Relaxed structures from a DFT study of Mo on Al's site in InAl7N8 (Cm)

They can include metastable forms and reference structures, such as a clean host or a free molecule. Learned potentials proposed many of the starting structures, and made any amorphous part.

A periodic cell (Al27In4MoN32, charge -1, atomic moments summing to 3.1 μB), relaxed in r2SCAN:
64
Lattice="-5.0701 6.3149 5.4776 5.0701 6.3149 -5.4776 -5.1002 6.3149 -5.4806" pbc="T T T"
Al -0.019 11.01 -8.209
N -0.736 9.443 -7.446
Al -2.615 9.467 -7.309
Al -2.569 12.573 -7.256
Al -2.672 15.823 -7.29
N -0.702 12.354 -7.121
N -2.94 6.315 -5.471
Al -0.033 6.3 -5.452
Al -5.11 9.521 -5.467
In -0.031 9.522 -5.492
N 2.069 9.502 -5.468
N 1.909 6.315 -5.438
In -5.06 6.351 -5.372
N -3.152 9.478 -5.448
N -3.015 12.632 -5.429
Al -0.028 12.636 -5.393
Al -5.123 15.794 -5.424
N -3.182 15.786 -5.428
N -5.838 8.1 -4.593
N -0.613 7.791 -4.483
Al -2.49 7.893 -4.535
Al 2.497 7.916 -4.537
N -5.745 10.976 -4.477
Al -2.55 11.059 -4.495
Al -2.556 14.208 -4.498
N -5.754 14.326 -4.456
N -5.773 17.242 -4.463
N -0.683 11.165 -4.402
N -3.164 4.704 -2.713
Al -0.022 4.736 -2.75
N 1.878 4.733 -2.711
N -2.962 7.929 -2.715
Al -0.012 7.872 -2.724
N 1.926 7.863 -2.689
N -3.183 11.043 -2.686
Al -5.102 11.092 -2.731
Al -0.021 11.092 -2.679
Al -5.095 14.224 -2.717
N -3.184 14.226 -2.689
Mo -5.077 7.767 -2.604
N -0.693 6.297 -1.974
N -5.916 9.662 -1.958
N -0.702 12.636 -1.886
Al -2.498 3.159 -1.809
N -0.582 3.174 -1.822
Al -2.589 6.307 -1.823
Al -2.46 9.493 -1.798
N -0.539 9.477 -1.794
Al -7.586 12.633 -1.825
Al -2.587 12.638 -1.794
N -5.667 12.664 -1.82
In -5.065 9.389 -0.075
N -3.133 6.312 0.047
In -0.011 6.34 -0.017
N -2.945 9.482 0.022
Al -2.527 4.737 0.97
Al -2.531 7.902 0.964
Al -7.587 11.044 0.953
N -5.712 11.124 0.982
Al -2.543 11.054 0.965
N -5.764 7.775 1.073
N -3.199 4.782 2.764
Al -5.095 7.876 2.796
N -3.179 7.877 2.772

A periodic cell (Al27In4MoN32, charge -3), relaxed in r2SCAN:
64
Lattice="-5.0701 6.3149 5.4776 5.0701 6.3149 -5.4776 -5.1002 6.3149 -5.4806" pbc="T T T"
Al -0.024 11.12 -8.205
N -0.73 9.479 -7.487
Al -2.611 9.51 -7.345
Al -2.574 12.659 -7.306
Al -2.732 15.767 -7.324
N -0.754 12.49 -7.208
N 1.889 6.311 -5.455
N -3.145 9.518 -5.507
In -0.042 9.543 -5.52
N 2.055 9.495 -5.477
N -3.026 12.658 -5.452
Al -5.127 9.457 -5.399
Al -5.127 15.83 -5.421
N -3.203 15.773 -5.435
In -5.039 6.424 -5.315
N -0.63 7.778 -4.592
Al -2.522 7.889 -4.624
Al 2.438 7.909 -4.48
N -5.927 8.079 -4.497
N -5.75 10.962 -4.49
Al -2.551 11.087 -4.525
Al -2.552 14.216 -4.516
N -5.757 14.335 -4.476
N -5.761 17.286 -4.464
N -0.683 11.203 -4.436
Al -0.033 4.713 -2.765
N -3.161 4.638 -2.737
N 1.858 4.765 -2.726
Mo -4.476 7.935 -2.723
Al -0.264 7.883 -2.745
N 1.722 7.867 -2.701
N -2.549 7.999 -2.736
Al -5.118 10.987 -2.742
N -3.18 11.108 -2.71
Al -0.029 11.127 -2.694
Al -5.098 14.231 -2.737
N -3.186 14.226 -2.702
N -0.74 6.227 -1.966
N -5.996 9.566 -2
Al -7.579 12.608 -1.874
N -5.664 12.636 -1.87
N -0.693 12.665 -1.875
Al -2.493 3.139 -1.809
N -0.579 3.147 -1.808
Al -2.657 6.267 -1.82
Al -2.473 9.584 -1.766
N -0.547 9.565 -1.767
Al -2.58 12.664 -1.796
In -5.051 9.36 -0.182
N -7.989 12.581 -0.063
In -0.018 6.33 -0.031
Al -5.105 6.36 -0.024
Al -5.112 12.588 -0.015
N -3.122 6.294 0.087
N -2.928 9.515 0.071
Al -7.587 11.019 0.928
Al -2.529 4.716 0.974
N -5.75 7.788 1.04
Al -2.534 7.906 0.955
N -5.71 11.092 0.953
Al -2.535 11.089 0.979
N -3.217 4.769 2.743
Al -5.087 7.88 2.774
N -3.169 7.888 2.765

A periodic cell (Al27In4MoN32, charge -3, atomic moments summing to 1.6 μB), relaxed in r2SCAN:
64
Lattice="-5.0701 6.3149 5.4776 5.0701 6.3149 -5.4776 -5.1002 6.3149 -5.4806" pbc="T T T"
Al 0 11.066 -8.271
N -0.719 9.458 -7.486
Al -2.595 9.488 -7.333
Al -2.621 12.561 -7.258
Al -2.653 15.82 -7.317
N -0.802 12.256 -7.075
Al -5.095 9.533 -5.463
N -3.129 9.505 -5.473
N 2.048 9.516 -5.479
In -0.049 9.576 -5.519
N -3.188 15.772 -5.45
N 1.9 6.32 -5.444
N -3.054 12.648 -5.429
In -5.007 6.385 -5.161
N -5.876 8.177 -4.609
N -0.607 7.8 -4.538
Al -2.495 7.902 -4.545
Al 2.5 7.929 -4.545
N -5.73 11.002 -4.504
Al -2.537 11.088 -4.501
Al -2.563 14.209 -4.483
N -5.75 14.325 -4.473
N -5.81 17.18 -4.497
N -0.673 11.208 -4.389
Al -0.051 4.713 -2.806
Al -0.052 7.881 -2.767
N -2.973 7.99 -2.764
Al -5.09 11.095 -2.755
N -3.123 4.662 -2.748
N 1.846 4.732 -2.731
N 1.893 7.857 -2.701
N -3.166 11.075 -2.693
Al -0.023 11.121 -2.658
Al -5.09 14.232 -2.732
N -3.188 14.224 -2.672
Mo -5.186 7.581 -2.55
N -0.733 6.293 -2.038
N -5.94 9.704 -2.039
Al -2.68 6.348 -1.887
N -5.658 12.675 -1.855
Al -2.486 3.158 -1.808
N -0.573 3.188 -1.811
Al -2.478 9.493 -1.821
N -0.542 9.48 -1.818
Al -7.578 12.63 -1.844
Al -2.547 12.646 -1.776
N -0.661 12.636 -1.779
In -5.048 9.201 -0.219
In -0.052 6.353 -0.076
N -3.101 6.304 0.05
N -2.933 9.488 0.005
Al -0.029 9.474 0.024
N -7.952 12.625 -0.019
Al -5.113 12.59 -0.006
Al -5.095 6.407 0.058
Al -2.531 7.911 0.944
Al -7.547 11.021 0.915
Al -2.561 11.048 0.943
N -5.678 11.054 0.911
Al -2.515 4.736 0.964
N -5.806 7.756 1.186
N -3.207 4.787 2.751
N -3.166 7.888 2.768
Al -5.089 7.867 2.858

A periodic cell (Al27In4MoN32, charge -3, atomic moments summing to 3 μB), relaxed in r2SCAN:
64
Lattice="-5.0701 6.3149 5.4776 5.0701 6.3149 -5.4776 -5.1002 6.3149 -5.4806" pbc="T T T"
Al -0.004 10.978 -8.229
N -0.728 9.396 -7.477
Al -2.597 9.506 -7.328
Al -2.497 12.644 -7.306
Al -2.68 15.802 -7.327
N -0.711 12.137 -7.014
N -2.942 6.316 -5.481
Al -5.097 9.535 -5.462
N -3.138 9.513 -5.474
N 2.064 9.522 -5.477
In -0.038 9.576 -5.517
N -3.016 12.669 -5.456
N 1.912 6.323 -5.447
Al -5.126 15.787 -5.45
N -3.19 15.781 -5.444
In -5.067 6.371 -5.276
N -0.63 7.797 -4.559
Al -2.5 7.916 -4.559
N -5.845 8.147 -4.61
Al 2.509 7.932 -4.511
N -5.728 11.009 -4.512
Al -2.536 11.098 -4.518
Al -2.554 14.216 -4.495
N -5.747 14.317 -4.477
N -5.78 17.204 -4.478
N -0.678 11.186 -4.367
Al -0.025 4.735 -2.801
Al -0.109 7.894 -2.775
N -2.935 7.978 -2.766
Al -5.106 11.072 -2.758
N -3.141 4.678 -2.75
N 1.874 4.762 -2.731
N 1.784 7.907 -2.729
N -3.183 11.074 -2.704
Al -0.027 11.107 -2.656
Al -5.092 14.197 -2.736
N -3.188 14.229 -2.681
Mo -5.159 7.584 -2.515
N -0.738 6.289 -2.03
N -5.966 9.685 -2.038
Al -2.654 6.341 -1.859
Al -2.485 3.166 -1.81
N -0.569 3.198 -1.816
Al -2.488 9.5 -1.823
N -0.567 9.496 -1.796
Al -7.589 12.634 -1.834
N -5.668 12.649 -1.846
Al -2.568 12.648 -1.791
N -0.684 12.642 -1.825
In -5.071 9.229 -0.205
In -0.005 6.354 -0.091
N -2.942 9.491 0.011
Al -5.1 12.595 -0.002
N -3.101 6.316 0.062
Al -5.086 6.37 0.086
Al -7.558 11.029 0.918
N -5.687 11.071 0.918
Al -2.513 4.747 0.972
Al -2.528 7.913 0.954
Al -2.552 11.055 0.952
N -5.792 7.759 1.172
N -3.214 4.798 2.759
Al -5.087 7.882 2.844
N -3.17 7.897 2.777

A periodic cell (Al27In4MoN32, charge -2, atomic moments summing to 1 μB), relaxed in r2SCAN:
64
Lattice="-5.0701 6.3149 5.4776 5.0701 6.3149 -5.4776 -5.1002 6.3149 -5.4806" pbc="T T T"
Al -0.004 10.989 -8.253
N -0.727 9.433 -7.467
Al -2.607 9.474 -7.32
Al -2.627 12.565 -7.264
Al -2.646 15.802 -7.314
N -0.77 12.271 -7.086
Al -5.092 9.526 -5.453
N -3.134 9.497 -5.467
In -0.036 9.539 -5.503
N 2.066 9.499 -5.468
N 1.911 6.316 -5.441
N -3.039 12.638 -5.433
N -3.182 15.772 -5.448
In -5.052 6.373 -5.277
N -5.825 8.145 -4.562
N -0.63 7.785 -4.524
Al -2.517 7.898 -4.534
Al 2.522 7.918 -4.528
N -5.735 10.991 -4.496
Al -2.544 11.073 -4.501
Al -2.559 14.204 -4.495
N -5.754 14.327 -4.467
N -5.785 17.204 -4.492
N -0.674 11.181 -4.393
Al -0.048 4.715 -2.787
Al -0.059 7.874 -2.757
N -3.02 7.965 -2.754
Al -5.091 11.074 -2.753
N -3.147 4.672 -2.736
N 1.853 4.724 -2.725
N 1.881 7.856 -2.703
N -3.172 11.062 -2.694
Al -0.024 11.098 -2.663
Al -5.094 14.21 -2.727
N -3.188 14.222 -2.683
Mo -5.234 7.551 -2.512
N -0.732 6.289 -2.017
N -5.909 9.643 -2.041
Al -2.663 6.342 -1.862
Al -2.49 3.153 -1.805
N -0.578 3.179 -1.807
Al -2.494 9.477 -1.824
N -0.559 9.473 -1.811
Al -7.586 12.623 -1.832
Al -2.568 12.639 -1.79
N -0.682 12.636 -1.832
N -5.665 12.651 -1.838
In -5.071 9.277 -0.173
In -0.042 6.347 -0.056
N -2.952 9.479 0.008
Al -0.024 9.468 0.024
N -8.002 12.622 -0.003
Al -5.105 12.594 0.008
N -3.111 6.301 0.061
Al -5.081 6.358 0.106
Al -7.569 11.026 0.928
N -5.698 11.074 0.932
Al -2.515 4.73 0.973
Al -2.534 7.906 0.956
Al -2.556 11.045 0.951
N -5.782 7.766 1.142
N -3.203 4.772 2.764
Al -5.089 7.874 2.836
N -3.171 7.878 2.774

A periodic cell (Al27In4MoN32, charge -2, atomic moments summing to 2.3 μB), relaxed in r2SCAN:
64
Lattice="-5.0701 6.3149 5.4776 5.0701 6.3149 -5.4776 -5.1002 6.3149 -5.4806" pbc="T T T"
Al -0.013 11.03 -8.232
N -0.734 9.449 -7.468
Al -2.612 9.479 -7.323
Al -2.594 12.585 -7.272
Al -2.682 15.814 -7.32
N -0.746 12.337 -7.131
Al -5.116 9.517 -5.456
N -3.148 9.489 -5.463
In -0.04 9.548 -5.506
N 2.06 9.51 -5.474
N 1.91 6.322 -5.442
N -3.029 12.645 -5.44
Al -5.131 15.804 -5.442
N -3.195 15.778 -5.446
In -5.051 6.387 -5.309
Al -2.492 7.893 -4.559
N -5.856 8.131 -4.564
N -0.617 7.786 -4.53
Al 2.498 7.929 -4.526
N -5.74 10.993 -4.503
Al -2.552 11.076 -4.505
Al -2.564 14.213 -4.495
N -5.755 14.334 -4.468
N -5.777 17.241 -4.477
N -0.685 11.193 -4.413
Al -0.034 4.715 -2.79
Al -0.06 7.875 -2.755
Al -5.115 11.076 -2.751
N -3.148 4.681 -2.737
N 1.865 4.737 -2.722
N 1.868 7.857 -2.7
N -2.927 7.958 -2.749
N -3.186 11.056 -2.694
Al -0.032 11.111 -2.683
Al -5.099 14.225 -2.728
N -3.194 14.226 -2.684
Mo -4.998 7.669 -2.551
N -0.712 6.281 -2.013
N -5.961 9.661 -2.039
Al -2.495 3.156 -1.81
N -0.581 3.178 -1.814
Al -2.621 6.317 -1.85
Al -2.469 9.498 -1.805
N -0.547 9.488 -1.809
Al -7.589 12.627 -1.843
Al -2.579 12.642 -1.791
N -0.694 12.642 -1.85
N -5.668 12.661 -1.844
In -5.056 9.277 -0.193
In -0.028 6.353 -0.051
N -3.112 6.308 0.049
N -2.927 9.495 0.02
N -7.999 12.621 -0.013
Al -5.102 12.591 0.003
Al -5.096 6.376 0.055
Al -7.566 11.024 0.922
N -5.693 11.074 0.93
Al -2.522 4.738 0.969
Al -2.534 7.91 0.954
Al -2.549 11.056 0.956
N -5.791 7.771 1.12
N -3.219 4.787 2.752
Al -5.097 7.877 2.813
N -3.177 7.884 2.769

A periodic cell (Al27In4MoN32, atomic moments summing to 2.5 μB), relaxed in r2SCAN:
64
Lattice="-5.0701 6.3149 5.4776 5.0701 6.3149 -5.4776 -5.1002 6.3149 -5.4806" pbc="T T T"
Al -0.021 10.959 -8.203
N -0.746 9.431 -7.44
Al -2.626 9.461 -7.316
Al -2.561 12.576 -7.276
Al -2.695 15.821 -7.299
N -0.646 12.413 -7.176
In -5.085 6.344 -5.475
N -2.974 6.32 -5.474
Al -0.032 6.311 -5.455
N 1.915 6.318 -5.451
N -3.159 9.478 -5.458
In -0.022 9.501 -5.49
N 2.081 9.495 -5.478
N -2.998 12.63 -5.452
Al -0.018 12.619 -5.394
Al -5.124 15.798 -5.433
N -3.181 15.792 -5.44
N -5.802 8.083 -4.576
N -0.636 7.788 -4.48
Al -2.511 7.896 -4.546
Al 2.502 7.915 -4.547
N -5.748 10.973 -4.491
Al -2.551 11.054 -4.513
Al -2.554 14.209 -4.518
N -5.758 14.332 -4.466
N -5.752 17.274 -4.465
N -0.683 11.157 -4.428
Al -0.019 4.744 -2.751
Al -5.1 11.091 -2.755
N -3.18 4.714 -2.72
N 1.888 4.735 -2.722
N -3.049 7.895 -2.719
Al -0.012 7.871 -2.729
N 1.932 7.864 -2.703
N -3.189 11.032 -2.704
Al -0.027 11.079 -2.705
Al -5.101 14.216 -2.728
N -3.19 14.226 -2.71
Mo -5.143 7.847 -2.601
N -0.695 6.302 -1.975
N -5.908 9.631 -1.972
N -0.723 12.639 -1.944
Al -2.502 3.157 -1.825
N -0.585 3.171 -1.839
Al -2.577 6.294 -1.813
Al -2.476 9.48 -1.815
N -0.555 9.474 -1.805
Al -7.595 12.636 -1.833
N -5.674 12.648 -1.822
Al -2.606 12.635 -1.82
Al -0.006 3.211 -0.003
N -3.139 6.312 0.036
In 0.001 6.344 -0.019
In -5.068 9.437 -0.05
N -2.952 9.483 0.008
Al -7.606 11.053 0.947
Al -2.527 4.739 0.959
N -5.752 7.783 1.028
Al -2.535 7.9 0.954
N -5.728 11.147 0.983
Al -2.535 11.058 0.954
N -3.199 4.777 2.757
Al -5.095 7.882 2.762
N -3.183 7.875 2.759

A periodic cell (Al27In4MoN32, charge +2, atomic moments summing to 0.9 μB), relaxed in r2SCAN:
64
Lattice="-5.0701 6.3149 5.4776 5.0701 6.3149 -5.4776 -5.1002 6.3149 -5.4806" pbc="T T T"
Al -0.015 10.966 -8.224
N -0.74 9.463 -7.432
Al -2.624 9.466 -7.314
Al -2.585 12.601 -7.289
N -0.594 12.578 -7.259
Al -2.713 15.809 -7.286
N -2.985 6.319 -5.474
N 1.913 6.313 -5.453
N -3.168 9.471 -5.453
In -0.001 9.48 -5.487
N 2.113 9.472 -5.47
In -5.092 12.646 -5.48
N -2.979 12.626 -5.467
Al -0.038 6.318 -5.448
Al -0.013 12.616 -5.366
Al -5.124 15.784 -5.431
N -3.174 15.791 -5.442
Al -2.518 7.892 -4.58
N -0.657 7.788 -4.464
Al 2.459 7.888 -4.544
N -5.774 8.036 -4.5
N -5.747 10.942 -4.465
Al -2.545 11.049 -4.524
N -0.673 11.149 -4.455
Al -2.555 14.208 -4.52
N -5.756 14.324 -4.461
N -5.76 17.27 -4.468
N -3.188 4.714 -2.714
Al -0.022 4.756 -2.731
N 1.893 4.75 -2.715
Mo -5.145 7.901 -2.708
N -3.176 7.905 -2.716
Al -0.018 7.876 -2.721
N 1.926 7.872 -2.707
N -3.184 11.03 -2.711
Al -5.079 11.107 -2.745
Al -0.021 11.073 -2.723
Al -5.102 14.227 -2.722
N -3.191 14.227 -2.715
N -0.715 6.318 -1.96
N -5.842 9.523 -1.966
N -0.726 12.643 -1.966
Al -2.501 3.146 -1.829
N -0.582 3.164 -1.829
Al -2.578 6.257 -1.794
Al -2.469 9.518 -1.796
N -0.565 9.474 -1.81
Al -7.59 12.638 -1.836
N -5.671 12.639 -1.813
Al -2.612 12.641 -1.829
Al 0.007 3.219 -0.017
N -3.152 6.31 0.032
In -5.06 9.486 0.042
N -2.964 9.474 0.006
In 0.022 12.597 -0.047
Al -2.528 4.729 0.963
N -5.743 7.789 1.005
Al -2.528 7.894 0.962
Al -7.62 11.054 0.953
Al -2.538 11.057 0.957
N -5.746 11.169 1.003
N -3.178 4.76 2.766
Al -5.085 7.885 2.754
N -3.177 7.877 2.761

A periodic cell (Al27In4MoN32, charge -1, atomic moments summing to 1.7 μB), relaxed in r2SCAN:
64
Lattice="-5.0701 6.3149 5.4776 5.0701 6.3149 -5.4776 -5.1002 6.3149 -5.4806" pbc="T T T"
Al -0.04 11.043 -8.21
Al -2.636 9.513 -7.395
N -0.745 9.48 -7.447
Al 2.52 9.469 -7.316
Al -2.537 12.625 -7.301
N -0.627 12.619 -7.291
Al -2.644 15.789 -7.297
N -3.365 9.756 -5.639
N 1.902 6.312 -5.473
In -4.989 6.358 -5.475
N 2.069 9.471 -5.483
In -5.075 12.618 -5.476
N -2.969 12.65 -5.462
In -0.085 9.44 -5.443
Al -5.12 15.799 -5.442
N -3.175 15.756 -5.445
Mo -2.766 8.193 -4.624
N -0.611 7.702 -4.459
Al 2.483 7.885 -4.525
N -5.801 8.018 -4.46
N -5.82 10.961 -4.463
Al -2.513 11.077 -4.501
N -0.635 11.201 -4.463
Al -2.545 14.211 -4.525
N -5.755 14.322 -4.474
N -5.743 17.287 -4.482
N 1.893 4.782 -2.773
N -3.2 4.713 -2.717
Al -0.021 4.752 -2.737
Al -5.145 7.906 -2.708
Al -0.033 7.865 -2.727
N 1.889 7.872 -2.697
Al -5.119 11.031 -2.74
N -3.207 11.057 -2.71
Al -0.018 11.076 -2.713
Al -5.112 14.226 -2.73
N -3.2 14.223 -2.722
N -3.264 7.877 -2.556
N -5.828 9.482 -1.96
N -0.643 3.158 -1.856
N -0.72 6.299 -1.947
Al -2.482 9.46 -1.883
Al -7.572 12.613 -1.852
N -5.662 12.627 -1.85
N -0.717 12.637 -1.939
Al -2.609 6.298 -1.82
N -0.562 9.474 -1.813
Al -2.611 12.638 -1.819
N -7.97 12.468 -0.059
Al -0.165 3.197 -0.008
Al -5.095 6.327 0.024
N -3.157 6.31 0.032
In -5.032 9.453 -0.031
N -2.928 9.486 -0.014
Al -5.141 12.589 0.019
Al -2.528 7.898 0.927
Al -2.519 11.077 0.914
Al -2.586 4.733 0.953
N -5.736 7.787 1.003
Al -7.594 11.003 0.955
N -5.721 11.109 1.007
N -3.179 7.883 2.74
N -3.187 4.744 2.755
Al -5.102 7.876 2.75

A periodic cell (Al27In4MoN32, charge -1, atomic moments summing to 1.6 μB), relaxed in r2SCAN:
64
Lattice="-5.0701 6.3149 5.4776 5.0701 6.3149 -5.4776 -5.1002 6.3149 -5.4806" pbc="T T T"
Al -0.014 11.016 -8.239
N -0.718 9.446 -7.486
Al -2.613 9.463 -7.399
Al -2.523 12.586 -7.321
N -0.615 12.575 -7.306
Al -2.629 15.764 -7.332
N -3.255 9.597 -5.659
In -0.054 9.393 -5.495
N 2.1 9.432 -5.526
In -5.058 12.6 -5.508
N -2.956 12.593 -5.484
Al -0.026 12.585 -5.465
N -3.152 15.734 -5.475
Al -5.093 15.771 -5.464
Al 2.551 7.869 -4.559
Al -2.533 10.957 -4.553
Al -2.524 14.17 -4.562
N -0.613 7.677 -4.487
N -5.7 8.007 -4.492
N -5.767 10.918 -4.506
N -0.655 11.123 -4.5
N -5.739 14.296 -4.508
N -5.72 17.256 -4.504
Mo -2.762 7.949 -4.342
N -3.172 4.699 -2.759
Al -0.011 4.727 -2.774
N 1.903 4.751 -2.784
Al -0.008 7.842 -2.756
Al -5.092 10.998 -2.77
Al -0.003 11.041 -2.759
Al -5.083 14.2 -2.768
N -3.172 14.204 -2.76
N 1.919 7.84 -2.735
Al -5.146 7.865 -2.694
N -3.19 11.032 -2.734
N -3.276 7.892 -2.403
N -0.713 6.277 -1.977
N -5.823 9.458 -1.986
N -0.699 12.609 -1.988
Al -2.508 3.129 -1.876
N -0.603 3.129 -1.887
Al -2.453 9.484 -1.855
Al -7.549 12.584 -1.934
N -5.63 12.603 -1.892
Al -2.587 12.616 -1.866
Al -2.599 6.25 -1.786
N -0.531 9.451 -1.828
N -7.971 12.482 -0.177
In -5.021 9.433 -0.057
Al -0.039 3.169 -0.045
N -3.146 6.262 0.035
N -2.916 9.487 -0.003
In -10.059 12.622 -0.037
Al -5.1 12.574 -0.022
N -3.126 12.613 -0.022
Al -2.54 4.678 0.916
Al -2.515 7.879 0.903
Al -7.586 11.012 0.886
Al -2.497 11.06 0.913
N -5.714 7.752 0.967
N -5.712 11.104 0.963
N -3.167 4.699 2.694
Al -5.073 7.847 2.713
N -3.158 7.85 2.699

A periodic cell (Al27In4MoN32, charge -2, atomic moments summing to 3.9 μB), relaxed in r2SCAN:
64
Lattice="-5.0701 6.3149 5.4776 5.0701 6.3149 -5.4776 -5.1002 6.3149 -5.4806" pbc="T T T"
Al -0.055 11.07 -8.199
N -0.749 9.508 -7.462
Al -2.655 9.503 -7.306
Al 2.51 9.486 -7.28
Al -2.553 12.631 -7.262
N -0.647 12.629 -7.263
Al -2.66 15.813 -7.26
N -3.399 9.881 -5.634
N 1.91 6.305 -5.461
In -0.115 9.466 -5.456
N 2.031 9.492 -5.465
Al -0.042 6.28 -5.435
In -5.045 6.42 -5.441
In -5.09 12.607 -5.442
N -2.99 12.693 -5.426
Al -0.053 12.651 -5.427
Al -5.142 15.816 -5.417
N -3.2 15.767 -5.408
Mo -2.617 8.103 -4.706
Al 2.407 7.903 -4.487
Al -2.571 11.082 -4.498
Al -2.564 14.233 -4.496
N -5.776 14.33 -4.457
N -5.752 17.311 -4.469
N -0.442 7.714 -4.41
N -5.896 8.044 -4.408
N -5.846 10.963 -4.425
N -0.683 11.207 -4.439
N 1.88 4.795 -2.751
N -3.215 4.732 -2.689
Al -0.032 4.76 -2.698
Al -5.161 7.934 -2.686
Al -0.021 7.873 -2.664
Al -5.143 11.048 -2.71
N -3.231 11.072 -2.688
Al -0.042 11.086 -2.692
Al -5.131 14.243 -2.71
N -3.218 14.239 -2.694
N 1.884 7.888 -2.633
N -3.315 7.912 -2.473
N -0.745 6.311 -1.91
N -5.851 9.51 -1.919
Al -2.526 9.472 -1.851
N -0.737 12.65 -1.925
N -0.66 3.161 -1.819
Al -2.642 6.334 -1.794
N -0.595 9.487 -1.787
Al -7.605 12.647 -1.828
N -5.68 12.646 -1.818
Al -2.623 12.645 -1.805
N -8.056 12.401 -0.083
In -5.044 9.471 0.001
N -2.943 9.505 0.025
Al -0.113 3.186 0.05
N -3.183 6.313 0.065
Al -2.605 4.734 0.978
N -5.757 7.804 1.027
Al -2.552 7.908 0.951
Al -7.625 11.013 0.983
N -5.746 11.132 1.039
Al -2.524 11.086 0.951
N -3.211 7.897 2.741
N -3.214 4.751 2.769
Al -5.12 7.893 2.775

A periodic cell (Al27In4MoN32, charge -2, atomic moments summing to 2.4 μB), relaxed in r2SCAN:
64
Lattice="-5.0701 6.3149 5.4776 5.0701 6.3149 -5.4776 -5.1002 6.3149 -5.4806" pbc="T T T"
Al -0.054 11.076 -8.204
N -0.742 9.511 -7.464
Al -2.649 9.487 -7.299
Al 2.5 9.488 -7.278
Al -2.554 12.632 -7.268
N -0.645 12.634 -7.259
Al -2.663 15.811 -7.262
N -3.41 9.86 -5.607
N 1.884 6.315 -5.451
N 2.019 9.486 -5.46
Al -0.086 6.269 -5.436
In -4.967 6.453 -5.437
In -0.133 9.452 -5.447
In -5.09 12.613 -5.442
N -2.988 12.684 -5.431
Al -0.05 12.651 -5.423
Al -5.143 15.827 -5.421
N -3.2 15.757 -5.411
Mo -2.686 8.144 -4.735
Al 2.416 7.9 -4.487
Al -2.561 11.089 -4.483
Al -2.561 14.226 -4.496
N -5.77 14.337 -4.461
N -5.739 17.338 -4.482
N -0.552 7.697 -4.419
N -5.901 8.052 -4.39
N -5.852 10.968 -4.428
N -0.671 11.209 -4.433
N -3.213 4.731 -2.692
Al -0.024 4.754 -2.693
N 1.89 4.786 -2.74
Al -5.165 7.934 -2.679
Al -0.046 7.869 -2.681
Al -5.141 11.047 -2.713
N -3.228 11.076 -2.681
Al -0.039 11.091 -2.685
Al -5.122 14.248 -2.715
N -3.211 14.239 -2.694
N 1.861 7.886 -2.643
N -3.305 7.915 -2.506
N -0.746 6.306 -1.911
N -5.851 9.51 -1.914
Al -2.522 9.475 -1.854
N -0.732 12.648 -1.904
N -0.669 3.166 -1.816
Al -2.641 6.333 -1.804
N -0.594 9.485 -1.793
Al -7.585 12.646 -1.835
N -5.667 12.649 -1.837
Al -2.622 12.648 -1.789
N -7.959 12.384 -0.079
Al -0.154 3.184 0.045
In -5.033 9.458 0.003
N -2.933 9.511 0.02
N -3.181 6.32 0.056
Al -2.545 7.913 0.946
Al -2.614 4.739 0.975
N -5.755 7.798 1.036
Al -7.601 10.99 0.988
Al -2.519 11.098 0.952
N -5.726 11.107 1.05
N -3.207 7.895 2.733
N -3.212 4.754 2.77
Al -5.118 7.89 2.788
